Relaxed structures from a DFT study of a regular Si-Si bond near the interface of SiO2 on Si(001) (model 3)

They can include metastable forms and reference structures, such as a clean host or a free molecule. Learned potentials proposed many of the starting structures, and made any amorphous part.

A reaction's end (H8O69Si133), relaxed in r2SCAN:
210
Lattice="10.8886 0 0 0 10.8886 0 0.5359 0.1607 30.0152" pbc="T T T"
O 2.813 8.193 0.144
O 8.32 2.706 0.238
Si 4.398 4.11 0.627
Si 1.657 7.102 0.598
Si 3.933 9.315 0.618
Si 1.287 1.287 0.71
Si 9.14 9.1 0.738
Si 7.249 1.564 0.765
Si 9.434 3.776 0.824
Si 7.452 7.379 0.761
Si 2.818 5.412 1.842
Si 5.577 8.21 1.936
Si 2.833 0.036 1.962
Si 5.676 2.773 2.049
Si 8.324 5.52 1.96
Si 0.091 8.208 1.962
Si 8.299 10.846 2.089
Si 0.045 2.621 2.169
Si 4.228 1.387 3.322
Si 1.489 4.088 3.317
Si 4.221 6.764 3.256
Si 1.457 9.569 3.339
Si 6.984 4.165 3.392
Si 9.715 6.791 3.37
Si 6.841 9.567 3.403
Si 9.631 1.268 3.511
Si 2.853 8.155 4.63
Si 2.857 2.739 4.687
Si 0.162 5.434 4.732
Si 5.558 5.47 4.716
Si 8.279 8.167 4.685
Si 5.532 0.042 4.76
Si 8.293 2.739 4.753
Si 0.146 10.848 4.809
Si 1.504 1.377 6.087
Si 6.915 1.394 6.105
Si 4.21 4.096 6.07
Si 9.681 4.076 6.095
Si 1.52 6.817 6.06
Si 6.93 6.824 6.077
Si 4.175 9.518 6.058
Si 9.632 9.495 6.103
Si 8.298 5.443 7.425
Si 2.861 5.458 7.44
Si 11.019 8.146 7.431
Si 5.559 8.186 7.433
Si 2.838 10.884 7.437
Si 8.287 10.898 7.444
Si 0.14 2.716 7.462
Si 5.562 2.749 7.45
Si 4.199 1.373 8.78
Si 9.652 1.357 8.823
Si 1.506 4.084 8.802
Si 6.943 4.095 8.807
Si 4.216 6.82 8.817
Si 9.668 6.786 8.79
Si 1.471 9.524 8.797
Si 6.913 9.55 8.803
Si 8.289 8.153 10.117
Si 5.547 10.931 10.148
Si 2.87 2.729 10.164
Si 8.287 2.727 10.183
Si 11.025 5.427 10.154
Si 5.59 5.455 10.167
Si 2.837 8.183 10.172
Si 11.014 10.874 10.176
Si 1.513 1.356 11.511
Si 6.875 1.397 11.541
Si 4.243 4.088 11.534
Si 9.675 4.083 11.535
Si 1.496 6.774 11.522
Si 6.955 6.815 11.523
Si 9.623 9.492 11.498
Si 4.192 9.586 11.514
Si 10.957 8.086 12.845
Si 5.579 8.223 12.813
Si 8.21 10.844 12.808
Si 11.057 2.711 12.858
Si 2.906 5.449 12.891
Si 8.307 5.439 12.899
Si 2.855 10.929 12.934
Si 5.561 2.772 12.985
Si 9.589 1.324 14.064
Si 1.443 9.451 14.121
Si 1.565 4.05 14.23
Si 4.287 6.885 14.203
Si 6.965 4.156 14.346
Si 9.634 6.763 14.314
Si 6.881 9.529 14.258
Si 4.2 1.41 14.38
Si 10.875 10.77 15.378
Si 8.377 2.678 15.539
Si 2.828 8.167 15.521
Si 11.104 5.381 15.592
Si 8.253 8.197 15.642
Si 5.766 5.757 15.655
Si 5.58 10.908 15.68
Si 3.048 2.971 15.762
O 1.061 0.899 16.089
H 10.75 7.882 16.139
H 0.396 8.408 16.2
Si 10.111 3.645 16.794
Si 7.264 1.153 16.936
Si 4.222 4.624 16.874
Si 1.798 6.554 16.922
Si 4.003 9.632 16.89
Si 9.402 9.763 16.931
Si 0.823 2.007 17.247
O 2.34 2.604 17.256
Si 6.909 7.135 17.259
O 3.021 5.598 17.447
O 8.34 10.909 17.455
H 3.083 10.558 17.609
O 6.754 1.996 18.239
O 5.018 4.002 18.151
H 9.708 4.032 18.158
O 1.092 7.183 18.259
O 9.984 9.008 18.28
Si 5.375 8.54 18.388
O 11.202 1.193 18.551
Si 6.314 3.407 18.897
O 7.557 4.458 18.913
O 9.558 6.442 18.957
Si 10.623 7.677 18.982
Si 7.982 6.026 19.134
O 5.988 9.82 19.244
O 4.763 7.518 19.53
Si 10.921 1.218 20.139
O 5.848 3.127 20.402
O 9.33 1.158 20.499
O 11.038 8.111 20.484
O 0.669 2.589 20.677
O 7.712 6.324 20.724
Si 5.653 10.398 20.727
O 4.671 0.789 20.764
O 0.703 10.76 20.758
O 3.258 2.954 21.019
Si 4.556 7.664 21.137
Si 4.721 2.337 21.242
O 1.587 4.955 21.401
Si 10.938 9.429 21.418
O 7.04 10.878 21.377
O 3.03 7.26 21.483
O 4.917 9.197 21.542
Si 8.597 0.245 21.633
Si 1.781 3.337 21.569
O 9.359 9.706 21.676
O 5.509 6.675 21.979
Si 7.005 6.106 22.173
Si 2.327 6.065 22.317
O 6.983 4.547 22.637
O 5.213 2.511 22.779
O 0.799 9.165 22.816
O 8.746 0.979 23.057
O 1.52 2.818 23.074
O 3.474 5.24 23.109
O 1.344 6.681 23.434
O 7.705 6.959 23.36
Si 6.205 3.495 23.606
H 1.973 3.232 23.817
Si 0.666 8.044 23.971
O 10.017 7.725 24.254
Si 8.091 1.207 24.508
O 7.209 2.564 24.463
Si 3.917 5.117 24.648
O 5.338 4.361 24.666
Si 8.577 7.206 24.7
O 7.186 10.796 24.913
O 2.744 4.205 25.309
O 4.039 6.573 25.326
O 1.347 8.577 25.318
O 9.317 1.423 25.538
O 8.712 5.801 25.514
O 7.955 8.357 25.667
O 5.438 8.824 25.717
H 2.816 10.576 25.834
Si 6.884 9.549 25.915
O 0.756 2.686 26.158
Si 4.544 7.657 26.421
Si 2.143 9.424 26.441
Si 10.157 2.23 26.65
Si 2.035 3.562 26.611
O 9.355 3.604 26.99
Si 8.968 5.183 26.989
O 3.256 8.399 27.067
O 3.121 2.609 27.33
O 5.294 4.145 27.417
O 6.932 10.175 27.417
O 5.404 6.827 27.526
O 1.635 4.778 27.588
O 1.105 9.963 27.563
O 5.377 1.438 27.731
O 10.186 6.026 27.681
O 7.606 5.356 27.836
O 10.359 1.192 27.886
Si 4.572 2.811 28.009
Si 6.021 5.439 28.098
Si 6.154 0.223 28.484
Si 0.578 5.527 28.55
Si 11.025 10.765 28.579
O 9.914 9.738 29.176
O 1.373 6.728 29.283
H 7.701 7.304 29.342
O 5.097 10.183 29.291
O 7.213 0.919 29.479
O 4.416 3.103 29.597
O 10.907 4.447 29.606
H 2.34 2.381 29.722
O 5.758 5.354 29.703
O 0.95 0.331 29.898

A reaction's end (H8O69Si133), relaxed in r2SCAN:
210
Lattice="10.8886 0 0 0 10.8886 0 0.5359 0.1607 30.0152" pbc="T T T"
O 2.816 8.19 0.144
O 8.324 2.703 0.237
Si 4.4 4.105 0.629
Si 1.66 7.099 0.598
Si 3.936 9.312 0.619
Si 1.29 1.285 0.711
Si 9.144 9.097 0.739
Si 7.252 1.562 0.763
Si 9.438 3.773 0.825
Si 7.456 7.377 0.762
Si 2.821 5.41 1.843
Si 5.581 8.208 1.937
Si 2.836 0.034 1.963
Si 5.681 2.771 2.049
Si 8.329 5.518 1.961
Si 0.096 8.206 1.963
Si 8.303 10.844 2.089
Si 0.048 2.618 2.171
Si 4.232 1.386 3.323
Si 1.492 4.087 3.318
Si 4.225 6.762 3.256
Si 1.461 9.568 3.341
Si 6.988 4.164 3.393
Si 9.719 6.79 3.372
Si 6.845 9.566 3.403
Si 9.634 1.266 3.512
Si 2.857 8.154 4.631
Si 2.861 2.739 4.688
Si 0.167 5.434 4.733
Si 5.563 5.47 4.717
Si 8.284 8.168 4.685
Si 5.537 0.042 4.76
Si 8.297 2.738 4.754
Si 0.149 10.848 4.811
Si 1.507 1.377 6.087
Si 6.919 1.394 6.106
Si 4.214 4.096 6.072
Si 9.685 4.077 6.095
Si 1.524 6.817 6.062
Si 6.934 6.825 6.077
Si 4.179 9.519 6.058
Si 9.634 9.496 6.106
Si 8.302 5.444 7.424
Si 2.867 5.46 7.444
Si 0.134 8.147 7.433
Si 5.563 8.188 7.432
Si 2.844 10.886 7.436
Si 8.29 10.9 7.448
Si 0.144 2.718 7.462
Si 5.566 2.75 7.452
Si 4.203 1.375 8.781
Si 9.656 1.362 8.826
Si 1.509 4.084 8.804
Si 6.948 4.097 8.808
Si 4.224 6.822 8.819
Si 9.67 6.786 8.791
Si 1.477 9.526 8.796
Si 6.914 9.552 8.805
Si 8.29 8.155 10.115
Si 2.874 2.73 10.166
Si 8.292 2.734 10.188
Si 11.028 5.426 10.155
Si 5.599 5.457 10.17
Si 2.843 8.187 10.171
Si 5.548 10.933 10.152
Si 11.023 10.879 10.172
Si 1.519 1.358 11.516
Si 6.879 1.401 11.542
Si 4.248 4.091 11.534
Si 9.678 4.09 11.545
Si 1.502 6.775 11.515
Si 6.964 6.816 11.53
Si 9.63 9.497 11.485
Si 4.192 9.59 11.521
Si 10.962 8.091 12.829
Si 5.581 8.223 12.813
Si 8.223 10.846 12.798
Si 11.062 2.712 12.862
Si 2.91 5.453 12.89
Si 8.324 5.457 12.92
Si 2.853 10.928 12.947
Si 5.565 2.778 12.984
Si 9.6 1.316 14.066
Si 1.432 9.439 14.128
Si 1.567 4.058 14.232
Si 4.28 6.893 14.205
Si 6.902 9.524 14.24
Si 6.97 4.164 14.345
Si 9.667 6.794 14.331
Si 4.206 1.414 14.38
Si 10.883 10.755 15.386
Si 8.382 2.681 15.531
Si 2.817 8.181 15.522
Si 11.106 5.396 15.595
Si 8.265 8.195 15.641
Si 5.763 5.762 15.656
Si 5.603 10.903 15.654
Si 3.049 2.975 15.766
O 1.06 0.89 16.102
Si 10.111 3.653 16.787
Si 7.269 1.155 16.921
Si 4.215 4.635 16.874
Si 1.79 6.572 16.9
Si 4.024 9.646 16.865
Si 9.403 9.761 16.905
Si 0.819 2.011 17.247
O 2.335 2.608 17.257
Si 6.91 7.139 17.256
O 3.013 5.617 17.434
O 8.348 10.913 17.439
H 3.128 10.631 17.524
O 6.739 1.997 18.217
O 5.004 4.014 18.157
H 9.7 4.031 18.151
O 1.072 7.213 18.217
O 9.989 8.999 18.236
Si 5.379 8.551 18.387
O 11.19 1.213 18.558
Si 6.3 3.401 18.89
O 7.544 4.452 18.916
O 9.553 6.437 18.946
Si 10.607 7.679 18.958
Si 7.977 6.019 19.131
O 5.979 9.832 19.249
O 4.795 7.511 19.531
H 2.597 9.029 19.589
H 2.661 9.739 19.795
Si 10.888 1.247 20.143
O 5.832 3.099 20.392
O 9.296 1.186 20.493
O 11.016 8.126 20.459
O 0.64 2.614 20.684
O 7.72 6.315 20.723
Si 5.639 10.4 20.736
O 4.631 0.772 20.778
O 0.655 10.791 20.779
O 3.238 2.951 21.018
Si 4.576 7.654 21.138
Si 4.699 2.327 21.241
O 1.583 4.966 21.402
Si 10.9 9.437 21.403
O 7.013 10.92 21.383
O 3.049 7.25 21.479
Si 8.576 0.26 21.626
Si 1.766 3.347 21.572
O 4.946 9.181 21.559
O 9.316 9.708 21.639
O 5.517 6.655 21.981
Si 7.015 6.09 22.171
Si 2.334 6.068 22.318
O 6.99 4.529 22.629
O 5.198 2.51 22.775
O 0.759 9.166 22.8
O 8.754 0.967 23.06
O 1.506 2.831 23.078
O 3.472 5.232 23.112
O 1.356 6.697 23.432
O 7.716 6.941 23.36
Si 6.202 3.485 23.599
H 1.975 3.234 23.817
Si 0.662 8.053 23.964
O 10.022 7.712 24.269
Si 8.091 1.196 24.507
O 7.201 2.547 24.454
Si 3.921 5.109 24.649
O 5.345 4.358 24.661
Si 8.579 7.194 24.704
O 7.189 10.784 24.912
O 2.752 4.192 25.311
O 4.039 6.564 25.327
O 1.353 8.606 25.297
O 9.314 1.42 25.541
O 8.712 5.79 25.519
O 7.95 8.344 25.667
O 5.435 8.818 25.718
H 2.832 10.586 25.849
Si 6.883 9.54 25.916
O 0.756 2.681 26.159
Si 4.541 7.65 26.421
Si 2.147 9.43 26.438
Si 2.035 3.556 26.612
Si 10.156 2.225 26.652
O 9.355 3.598 26.997
Si 8.967 5.176 26.996
O 3.25 8.392 27.061
O 3.118 2.603 27.337
O 5.29 4.141 27.417
O 6.933 10.169 27.416
O 5.401 6.823 27.528
O 1.635 4.777 27.583
O 1.107 9.961 27.561
O 5.378 1.434 27.731
O 10.184 6.021 27.688
O 7.603 5.351 27.839
O 10.359 1.187 27.887
Si 4.571 2.805 28.011
Si 6.019 5.434 28.099
Si 6.156 0.219 28.484
Si 0.58 5.522 28.55
Si 11.028 10.762 28.579
O 9.919 9.734 29.177
O 1.377 6.723 29.284
H 7.703 7.301 29.343
O 5.1 10.18 29.292
O 7.216 0.917 29.477
O 4.42 3.096 29.6
O 10.915 4.441 29.607
H 2.342 2.381 29.725
O 5.756 5.351 29.704
O 0.954 0.328 29.896

A reaction's end (H8O69Si133), relaxed in r2SCAN:
210
Lattice="10.8886 0 0 0 10.8886 0 0.5359 0.1607 30.0152" pbc="T T T"
O 2.826 8.214 0.135
O 8.333 2.727 0.23
Si 4.417 4.116 0.624
Si 1.671 7.123 0.586
Si 3.948 9.335 0.609
Si 1.303 1.309 0.697
Si 9.16 9.113 0.737
Si 7.268 1.58 0.756
Si 9.444 3.8 0.82
Si 7.468 7.399 0.755
Si 2.835 5.432 1.826
Si 2.854 0.063 1.948
Si 5.595 8.236 1.927
Si 5.699 2.79 2.045
Si 8.339 5.545 1.956
Si 0.113 8.229 1.958
Si 8.324 10.868 2.08
Si 0.065 2.649 2.154
Si 4.237 6.789 3.239
Si 4.248 1.411 3.314
Si 1.506 4.117 3.305
Si 1.48 9.599 3.324
Si 7.002 4.191 3.384
Si 9.734 6.817 3.364
Si 6.861 9.594 3.392
Si 9.652 1.299 3.495
Si 2.877 8.187 4.614
Si 2.879 2.772 4.673
Si 8.318 2.771 4.74
Si 0.186 5.466 4.723
Si 5.578 5.503 4.7
Si 8.303 8.201 4.675
Si 5.557 0.072 4.75
Si 0.173 10.887 4.786
Si 1.543 6.855 6.046
Si 4.199 9.55 6.045
Si 1.526 1.411 6.069
Si 6.941 1.429 6.091
Si 4.231 4.133 6.053
Si 9.702 4.11 6.083
Si 6.949 6.857 6.06
Si 9.661 9.543 6.079
Si 8.322 0.052 7.428
Si 0.165 2.753 7.444
Si 5.589 2.792 7.429
Si 2.89 5.501 7.424
Si 8.319 5.483 7.408
Si 0.16 8.203 7.406
Si 5.586 8.22 7.419
Si 2.864 10.924 7.418
Si 9.684 6.855 8.749
Si 4.225 1.418 8.752
Si 9.679 1.405 8.815
Si 1.528 4.128 8.775
Si 6.963 4.137 8.794
Si 4.246 6.857 8.809
Si 1.506 9.567 8.787
Si 6.949 9.587 8.775
Si 5.589 0.087 10.102
Si 2.902 2.78 10.134
Si 11.05 5.508 10.09
Si 8.306 8.193 10.109
Si 8.313 2.782 10.172
Si 5.62 5.496 10.167
Si 2.878 8.229 10.165
Si 11.046 10.919 10.161
Si 1.553 1.411 11.48
Si 6.896 1.431 11.515
Si 4.264 4.13 11.528
Si 9.684 4.213 11.47
Si 1.523 6.81 11.491
Si 6.976 6.856 11.537
Si 9.653 9.534 11.475
Si 4.271 9.629 11.484
Si 11.102 2.869 12.729
Si 10.99 8.121 12.812
Si 5.62 8.269 12.843
Si 8.24 10.889 12.783
Si 2.946 0.096 12.874
Si 2.933 5.506 12.885
Si 8.334 5.508 12.935
Si 5.588 2.807 12.966
Si 9.595 1.544 13.867
Si 1.542 9.489 14.005
Si 1.576 4.108 14.205
Si 4.275 6.951 14.231
Si 6.967 9.546 14.289
Si 4.251 1.439 14.378
Si 6.96 4.188 14.354
Si 9.688 6.842 14.351
Si 10.902 10.909 14.939
H 9.763 10.027 15.333
Si 8.372 2.674 15.514
Si 11.091 5.396 15.588
Si 2.776 8.227 15.553
Si 3.015 2.972 15.735
Si 5.715 5.756 15.679
Si 8.306 8.198 15.745
Si 5.614 10.893 15.677
O 0.814 0.739 16.152
Si 10.091 3.635 16.764
Si 7.304 1.102 16.933
Si 4.128 4.653 16.895
Si 1.693 6.616 16.926
Si 4.042 9.626 16.911
Si 0.736 1.939 17.227
O 2.275 2.474 17.157
H 10.77 9.882 17.206
Si 6.935 7.054 17.286
Si 9.344 9.557 17.324
O 2.924 5.649 17.463
O 8.411 10.906 17.503
H 3.177 10.579 17.665
H 9.656 3.988 18.124
O 6.69 1.96 18.182
O 4.928 3.984 18.152
O 0.864 7.295 18.172
Si 5.395 8.471 18.403
O 11.203 1.249 18.619
O 9.419 8.676 18.721
Si 6.218 3.341 18.881
O 7.479 4.361 18.942
O 9.589 6.121 19.116
Si 10.466 7.491 19.146
Si 7.963 5.899 19.174
O 5.995 9.742 19.282
O 4.735 7.452 19.524
Si 10.889 1.124 20.187
O 5.755 3.037 20.38
O 9.29 1.016 20.499
O 11.034 7.933 20.599
O 7.644 6.282 20.732
O 0.664 10.614 20.707
O 4.658 0.692 20.808
Si 5.637 10.3 20.769
O 0.594 2.447 20.868
O 3.194 2.826 21.083
Si 4.509 7.577 21.131
Si 4.676 2.243 21.272
O 7.021 10.749 21.45
O 1.54 4.843 21.468
O 2.983 7.152 21.453
Si 10.93 9.313 21.456
O 4.864 9.105 21.554
Si 8.583 0.131 21.669
Si 1.74 3.227 21.68
O 9.36 9.602 21.753
O 5.455 6.597 21.992
Si 6.958 6.053 22.184
Si 2.298 5.981 22.335
O 6.964 4.488 22.625
O 5.208 2.445 22.792
O 0.827 9.112 22.849
O 8.756 0.924 23.059
O 3.468 5.179 23.118
O 1.541 2.756 23.208
O 7.65 6.911 23.374
O 1.348 6.621 23.469
Si 6.199 3.44 23.607
H 2.004 3.213 23.918
Si 0.654 7.981 23.991
O 9.992 7.665 24.204
Si 8.114 1.178 24.511
O 7.222 2.527 24.459
O 5.342 4.313 24.668
Si 3.933 5.091 24.652
Si 8.557 7.166 24.689
O 7.213 10.771 24.928
O 2.758 4.204 25.34
O 4.077 6.557 25.306
O 1.283 8.497 25.37
O 9.346 1.417 25.53
O 8.703 5.766 25.508
O 7.964 8.325 25.667
O 5.451 8.819 25.722
H 2.784 10.505 25.755
Si 6.904 9.527 25.925
O 0.772 2.693 26.191
Si 4.559 7.642 26.411
Si 2.129 9.38 26.429
Si 2.056 3.559 26.642
Si 10.17 2.223 26.655
O 9.355 3.588 26.999
Si 8.981 5.169 26.987
O 3.26 8.371 27.049
O 3.147 2.6 27.343
O 5.321 4.142 27.418
O 6.96 10.157 27.426
O 5.42 6.821 27.521
O 1.675 4.779 27.621
O 10.214 6.018 27.646
O 1.138 9.968 27.569
O 5.413 1.439 27.719
O 7.631 5.362 27.849
O 10.366 1.181 27.887
Si 4.603 2.806 28.01
Si 6.044 5.439 28.099
Si 6.182 0.222 28.478
Si 0.595 5.543 28.544
Si 11.048 10.764 28.579
O 9.94 9.733 29.172
O 1.376 6.757 29.273
H 7.719 7.324 29.336
O 5.113 10.195 29.281
O 7.237 0.924 29.475
O 4.449 3.097 29.599
O 10.911 4.477 29.603
H 2.348 2.399 29.7
O 5.775 5.362 29.702
O 0.966 0.342 29.898

A reaction's end (H8O69Si133), relaxed in r2SCAN:
210
Lattice="10.8886 0 0 0 10.8886 0 0.5359 0.1607 30.0152" pbc="T T T"
O 2.806 8.174 0.105
O 8.313 2.687 0.199
Si 4.389 4.09 0.59
Si 1.65 7.083 0.559
Si 3.926 9.296 0.579
Si 1.28 1.268 0.669
Si 7.241 1.546 0.726
Si 7.446 7.361 0.724
Si 9.134 9.082 0.7
Si 9.427 3.758 0.786
Si 2.81 5.393 1.805
Si 2.826 0.017 1.923
Si 8.317 5.502 1.923
Si 0.085 8.19 1.924
Si 5.571 8.192 1.898
Si 5.668 2.754 2.011
Si 0.038 2.601 2.13
Si 8.293 10.828 2.051
Si 4.215 6.745 3.218
Si 4.222 1.368 3.285
Si 1.482 4.069 3.279
Si 9.709 6.773 3.333
Si 1.451 9.551 3.302
Si 6.977 4.146 3.355
Si 6.835 9.548 3.365
Si 9.624 1.249 3.474
Si 2.85 2.721 4.649
Si 2.847 8.136 4.593
Si 8.274 8.15 4.648
Si 8.287 2.721 4.716
Si 0.157 5.416 4.695
Si 5.552 5.452 4.679
Si 5.527 10.913 4.722
Si 0.139 10.83 4.772
Si 1.498 1.358 6.049
Si 4.204 4.078 6.034
Si 1.515 6.798 6.024
Si 6.924 6.806 6.04
Si 4.169 9.501 6.021
Si 6.91 1.376 6.069
Si 9.675 4.058 6.057
Si 9.625 9.478 6.068
Si 0.134 2.699 7.424
Si 5.557 2.731 7.414
Si 2.857 5.441 7.406
Si 8.292 5.425 7.387
Si 11.014 8.128 7.395
Si 5.553 8.168 7.395
Si 2.833 10.867 7.399
Si 8.28 10.881 7.41
Si 4.194 1.355 8.744
Si 9.646 1.343 8.789
Si 1.5 4.064 8.766
Si 6.938 4.078 8.771
Si 4.214 6.803 8.782
Si 9.661 6.767 8.754
Si 1.466 9.507 8.76
Si 6.904 9.532 8.767
Si 2.865 2.71 10.129
Si 5.589 5.438 10.135
Si 11.019 5.406 10.117
Si 8.28 8.135 10.078
Si 2.834 8.167 10.134
Si 5.539 10.913 10.115
Si 11.01 10.859 10.138
Si 8.283 2.714 10.151
Si 1.509 1.337 11.479
Si 6.87 1.38 11.505
Si 4.238 4.071 11.498
Si 9.67 4.07 11.508
Si 1.493 6.754 11.477
Si 6.956 6.797 11.494
Si 9.616 9.477 11.453
Si 4.183 9.569 11.484
Si 11.052 2.69 12.825
Si 10.952 8.069 12.79
Si 5.573 8.204 12.777
Si 8.207 10.825 12.769
Si 5.557 2.757 12.947
Si 2.9 5.433 12.853
Si 8.315 5.436 12.883
Si 2.843 10.907 12.91
Si 9.59 1.293 14.031
Si 1.423 9.415 14.088
Si 1.557 4.038 14.193
Si 4.274 6.873 14.168
Si 6.881 9.507 14.218
Si 4.197 1.394 14.343
Si 6.963 4.141 14.308
Si 9.657 6.773 14.294
Si 10.878 10.732 15.348
Si 8.373 2.658 15.497
Si 2.807 8.157 15.483
Si 11.096 5.372 15.557
Si 5.758 5.741 15.616
Si 8.258 8.178 15.606
Si 5.576 10.886 15.638
Si 3.043 2.957 15.723
O 1.063 0.867 16.052
Si 10.107 3.626 16.75
Si 4.212 4.612 16.835
Si 3.995 9.617 16.849
Si 7.261 1.133 16.89
Si 1.784 6.546 16.858
Si 9.4 9.741 16.874
Si 0.819 1.985 17.2
O 2.334 2.585 17.215
Si 6.907 7.115 17.217
O 3.007 5.592 17.394
O 8.342 10.891 17.403
H 3.087 10.548 17.576
O 5.006 3.991 18.115
H 9.708 4.002 18.119
O 6.742 1.976 18.189
O 1.068 7.193 18.169
O 9.985 8.979 18.206
Si 5.372 8.521 18.34
O 11.192 1.181 18.508
Si 6.306 3.387 18.85
O 7.551 4.436 18.864
O 9.551 6.417 18.913
Si 10.609 7.657 18.92
Si 7.975 6.003 19.091
O 5.99 9.797 19.197
O 4.757 7.5 19.482
Si 10.913 1.201 20.097
O 5.85 3.103 20.358
O 11.032 8.091 20.421
O 9.323 1.142 20.458
O 0.665 2.567 20.64
O 4.663 0.768 20.707
O 7.704 6.298 20.681
Si 5.648 10.379 20.678
O 0.693 10.738 20.71
O 3.257 2.937 20.955
Si 4.549 7.648 21.088
Si 4.715 2.315 21.189
O 7.031 10.864 21.334
O 1.591 4.932 21.362
O 3.024 7.24 21.436
Si 10.927 9.403 21.362
Si 1.786 3.311 21.524
O 4.907 9.182 21.492
Si 8.59 0.222 21.587
O 9.346 9.679 21.613
O 5.502 6.663 21.932
Si 6.994 6.085 22.13
Si 2.33 6.045 22.275
O 6.951 4.528 22.593
O 5.196 2.483 22.73
H 10.12 4.887 22.651
H 9.592 4.392 22.818
O 0.781 9.135 22.763
O 8.747 0.943 23.017
O 1.548 2.781 23.028
O 3.478 5.224 23.07
O 7.693 6.935 23.321
O 1.342 6.66 23.389
Si 6.186 3.467 23.561
H 1.984 3.209 23.773
Si 0.657 8.021 23.923
O 10.011 7.691 24.212
O 7.205 2.54 24.404
Si 8.085 1.182 24.463
O 5.321 4.319 24.633
Si 3.911 5.094 24.611
Si 8.567 7.182 24.659
O 7.176 10.777 24.873
O 2.727 4.19 25.266
O 4.041 6.547 25.29
O 1.34 8.562 25.266
O 9.308 1.406 25.495
O 8.693 5.782 25.481
O 7.951 8.34 25.621
O 5.431 8.803 25.68
H 2.809 10.556 25.794
Si 6.878 9.53 25.876
O 0.747 2.667 26.12
Si 4.538 7.635 26.384
Si 2.134 9.402 26.396
Si 10.147 2.21 26.61
Si 2.026 3.544 26.571
O 9.345 3.584 26.951
Si 8.958 5.163 26.954
O 3.244 8.375 27.022
O 3.116 2.593 27.286
O 5.288 4.128 27.38
O 6.926 10.156 27.377
O 5.398 6.81 27.493
O 1.094 9.94 27.517
O 1.628 4.759 27.55
O 10.179 6.006 27.642
O 5.37 1.42 27.693
O 10.348 1.169 27.844
O 7.6 5.336 27.806
Si 4.565 2.793 27.969
Si 6.015 5.421 28.064
Si 6.147 0.204 28.445
Si 0.57 5.507 28.512
Si 11.018 10.744 28.536
O 9.908 9.718 29.137
O 1.366 6.709 29.245
H 7.694 7.286 29.305
O 5.091 10.164 29.251
O 7.206 0.9 29.44
O 4.408 3.084 29.557
O 10.899 4.429 29.568
H 2.332 2.365 29.683
O 5.749 5.336 29.668
O 0.948 0.311 29.851
